Relaxed structures: Im-3m Fe(110) on Pm-3m ZrRu(110)

8 cells of Fe(110) on 3 of ZrRu(110), with [001] along [1-11]; the film is strained by −1.3% and −1.3% in the plane and +1.4% along its normal. The learned potential PET-MAD placed the film on the substrate, for up to three pairs of terminations. DFT then relaxed up to 6 Å on each side of the interface, with the rest of the substrate held and the rest of the film rigid, and the same atoms of each slab alone.

The interface (Fe48Ru15Zr15), relaxed in r2SCAN+rVV10:
78
Lattice="3.2541 4.602 0 -6.5082 4.602 0 0 0 35.84" pbc="T T F"
Zr -6.502 4.602 7
Zr -3.248 4.602 7
Zr 0.007 4.602 7
Ru -1.62 2.298 7.248
Ru -4.874 6.9 7.248
Ru -1.62 6.9 7.248
Zr -3.248 2.301 9.316
Zr 0.006 2.301 9.316
Ru -4.882 4.6 9.335
Ru -1.628 4.6 9.335
Ru 1.627 4.6 9.335
Zr -3.248 6.904 9.316
Zr 0 0 11.654
Ru -1.627 2.301 11.654
Ru 1.627 2.301 11.654
Zr -3.254 4.602 11.654
Zr 0 4.602 11.654
Ru -1.627 6.903 11.654
Ru -4.882 4.598 13.94
Ru -1.628 4.601 13.923
Ru 1.634 4.605 13.931
Zr 0.005 2.31 13.959
Zr -3.255 6.895 13.959
Zr -0.001 6.899 13.964
Zr -6.5 4.607 16.24
Zr -3.262 4.579 16.247
Zr 0.014 4.612 16.246
Ru -1.579 2.305 16.253
Ru -4.856 6.901 16.271
Ru -1.684 6.894 16.265
Fe -1.466 1.112 18.544
Fe -4.685 3.472 18.543
Fe 0.168 3.396 18.597
Fe -2.226 3.459 18.572
Fe -5.498 5.729 18.57
Fe -3.039 5.785 18.602
Fe -0.64 5.76 18.592
Fe -3.903 8.038 18.589
Fe -3.065 2.293 20.624
Fe -0.632 2.288 20.624
Fe -6.321 4.594 20.615
Fe -3.88 4.591 20.621
Fe -1.439 4.592 20.647
Fe 1 4.595 20.633
Fe -4.696 6.894 20.624
Fe -2.247 6.898 20.626
Fe -1.438 1.142 22.668
Fe -4.693 3.443 22.666
Fe -2.254 3.44 22.669
Fe 0.19 3.442 22.668
Fe -5.507 5.742 22.664
Fe -3.067 5.743 22.668
Fe -0.625 5.744 22.669
Fe -3.878 8.046 22.665
Fe -3.066 2.291 24.71
Fe -0.625 2.291 24.71
Fe -6.32 4.592 24.71
Fe -3.879 4.592 24.71
Fe -1.438 4.592 24.71
Fe 1.002 4.592 24.71
Fe -4.693 6.893 24.71
Fe -2.252 6.893 24.71
Fe -1.438 1.141 26.757
Fe -4.693 3.442 26.757
Fe -2.252 3.442 26.757
Fe 0.189 3.442 26.757
Fe -5.506 5.743 26.757
Fe -3.066 5.743 26.757
Fe -0.625 5.743 26.757
Fe -3.879 8.044 26.757
Fe -3.066 2.291 28.805
Fe -0.625 2.291 28.805
Fe -6.32 4.592 28.805
Fe -3.879 4.592 28.805
Fe -1.438 4.592 28.805
Fe 1.002 4.592 28.805
Fe -4.693 6.893 28.805
Fe -2.252 6.893 28.805

The strained slab of Im-3m Fe(110) alone (Fe48), relaxed in r2SCAN+rVV10:
48
Lattice="3.2541 4.602 0 -6.5082 4.602 0 0 0 24" pbc="T T F"
Fe -1.435 1.137 6.896
Fe -4.689 3.438 6.896
Fe -2.249 3.438 6.896
Fe 0.192 3.438 6.896
Fe -5.503 5.739 6.896
Fe -3.062 5.739 6.896
Fe -0.622 5.739 6.896
Fe -3.876 8.04 6.896
Fe -3.062 2.288 8.923
Fe -0.622 2.288 8.923
Fe -6.316 4.589 8.923
Fe -3.876 4.589 8.923
Fe -1.435 4.589 8.923
Fe 1.005 4.589 8.923
Fe -4.689 6.89 8.923
Fe -2.249 6.89 8.923
Fe -1.435 1.137 10.97
Fe -4.689 3.438 10.97
Fe -2.249 3.438 10.97
Fe 0.192 3.438 10.97
Fe -5.503 5.739 10.97
Fe -3.062 5.739 10.97
Fe -0.622 5.739 10.97
Fe -3.876 8.04 10.97
Fe -3.062 2.288 13.024
Fe -0.622 2.288 13.024
Fe -6.316 4.589 13.024
Fe -3.876 4.589 13.024
Fe -1.435 4.589 13.024
Fe 1.005 4.589 13.024
Fe -4.689 6.89 13.024
Fe -2.249 6.89 13.024
Fe -1.435 1.137 15.071
Fe -4.689 3.438 15.071
Fe -2.249 3.438 15.071
Fe 0.192 3.438 15.071
Fe -5.503 5.739 15.071
Fe -3.062 5.739 15.071
Fe -0.622 5.739 15.071
Fe -3.876 8.04 15.071
Fe -3.062 2.288 17.118
Fe -0.622 2.288 17.118
Fe -6.316 4.589 17.118
Fe -3.876 4.589 17.118
Fe -1.435 4.589 17.118
Fe 1.005 4.589 17.118
Fe -4.689 6.89 17.118
Fe -2.249 6.89 17.118
